Relaxed point defects in RbKHf4Sb4ON (P4/mmm)

Each is one defect in a periodic cell, named by the atoms that it adds and removes. Nearby atoms may have rearranged, and its site needn't be the most stable one. Unless it was free, the lattice is the bulk crystal's, which may come from another functional.

One interstitial O atom (Hf16K4N4O5Rb4Sb16), relaxed in r2SCAN with the lattice free:
49
Lattice="-6.1235 -6.0539 8.4826 -6.2109 6.1438 -8.4823 -24.6661 0.0618 -17.0457" pbc="T T T"
N -27.783 3.226 -21.178
Hf -26.309 4.84 -21.149
K -27.63 3.329 -17.46
Rb -24.709 0.075 -17
K -21.689 3.047 -17.028
Rb -18.533 6.1 -16.866
Sb -27.857 0.209 -14.743
O -19.088 3.822 -13.962
Hf -19.843 1.952 -13.19
Hf -17.179 4.344 -13.09
Hf -22.975 1.614 -12.915
N -21.58 3.211 -12.899
Hf -29.32 -1.58 -12.778
Hf -26.283 -1.403 -12.838
O -24.656 0.117 -12.83
Hf -23.15 -1.49 -12.722
O -18.484 0.08 -12.635
N -15.459 3.056 -12.592
Hf -14.083 4.653 -12.631
Hf -16.843 1.435 -12.302
Sb -21.558 0.272 -10.786
Sb -30.764 -2.976 -10.744
Sb -24.744 -2.941 -10.739
Sb -18.587 3.163 -10.747
Sb -27.613 -0.064 -10.614
Rb -18.509 0.103 -8.497
K -9.293 3.09 -8.447
Sb -23.617 -3.904 -6.625
Sb -27.61 -5.982 -6.383
Sb -18.582 -2.951 -6.305
Sb -21.568 0.032 -6.333
Sb -15.506 0.228 -6.242
Sb -6.175 3.126 -6.242
Hf -10.762 1.46 -4.365
Hf -17.048 -1.505 -4.321
O -12.364 0.068 -4.346
Hf -7.723 1.642 -4.254
N -9.297 3.084 -4.311
Hf -19.924 -4.418 -4.179
Hf -14.04 -1.271 -4.213
O -6.224 0.021 -4.193
Hf -4.586 1.544 -4.134
Sb -9.435 -0.011 -2.271
Sb -18.381 -3.023 -2.236
Sb -3.145 0.048 -2.138
Rb -6.352 -0.152 -0.315
K -9.258 -3.007 -0.043
Sb -6.201 -2.937 2.209
Hf -7.679 -4.329 4.267
